FeZn3Te4 (P-42m)

FeZn3Te4 was modelled from MnZn3Te4 (P-43m; itself a constructed crystal) by replacing Mn by Fe.

Structure relaxed by PBEsol in a DFT program. Relaxed separately: the machine-learned potential PET-OMat-S and r2SCAN.

Computing times, on virtual CPUs of a shared AMD EPYC server
Method | k-points | One run
PBEsol | 6×6×3 | 2.1 min on 2 CPUs
r2SCAN | 6×6×3 | 1.8 min on 2 CPUs
HSE06 | 6×6×3 | 96 s on 16 CPUs
HISS | 6×6×3 | 84 s on 16 CPUs
PET-OMat-S | n/a | under 1 s on 1 CPU
PBEsol+DMFT (w2dynamics) | 6×6×6 | not given
One run is the wall time to compute the 16-atom cell from scratch, at fixed geometry with those k-points, plus any analysis of its bands, orbitals and charges, which differs between methods. DMFT's k-points and times are for primitive cells, which can have fewer atoms, and one run covers its bands and all the iterations of its loop.

To within 0.02 Å, the relaxed crystal has the higher symmetry P-43m. In a test of crystals so near a higher symmetry, about one in twenty had stopped over 1 meV per atom short of its minimum. Spin-orbit coupling is left out of the properties listed below, though the crystal holds Te. Bulk FeZn3Te4 was computed with one antiparallel order, which can lower its symmetry. At its relaxed geometry under PBEsol, the parallel order ends about 40 meV per magnetic atom higher, and no other order was tried.

The crystal is tetragonal (P-42m). Its 16-atom cell in fractional coordinates:
a, b, c = 6.04, 6.04, 12.047 Å; α, β, γ = 90°, 90°, 90°
Fe 0 0 0
Fe 0 0 0.5
Zn 0 0.5 0.25
Zn 0.5 0 0.25
Zn 0.5 0.5 0
Zn 0 0.5 0.75
Zn 0.5 0 0.75
Zn 0.5 0.5 0.5
Te 0.2456 0.2456 0.1228
Te 0.2456 0.7544 0.3772
Te 0.7544 0.7544 0.1228
Te 0.7544 0.2456 0.3772
Te 0.2456 0.2456 0.6228
Te 0.2456 0.7544 0.8772
Te 0.7544 0.7544 0.6228
Te 0.7544 0.2456 0.8772

At 0 K, PBEsol finds no imaginary vibration at the zone centre.

Band gap (eV): PBEsol gives 0.00, r2SCAN gives 0.34
Formation energy (eV/atom): PBEsol gives −0.192, PET-OMat-S gives −0.281, r2SCAN gives −0.402
Volume per atom (Å³): PBEsol gives 27.47, PET-OMat-S gives 29.35, r2SCAN gives 28.61
Bulk modulus (GPa): PBEsol gives 50, PET-OMat-S gives 45, r2SCAN gives 49

It has no band gap in PBEsol, and the states at the Fermi level are mainly Fe d. The hybrid HSE06 in a DFT program disagrees on the formation energy, giving −0.549 eV/atom. Dynamical mean-field theory (PBEsol+DMFT in w2dynamics; U = 6.6 eV and J = 0.82 eV on Fe d; a static U of 2 eV on Te p) describes the paramagnet at 600 K. Such results depend on U and J, and a gap is typically 0.6 eV off. The paramagnet is an insulator, whose states are 76% Fe d just below the gap and 28% just above. It has a gap of about 1.1 eV and unscreened d moments of up to 3.8 μB.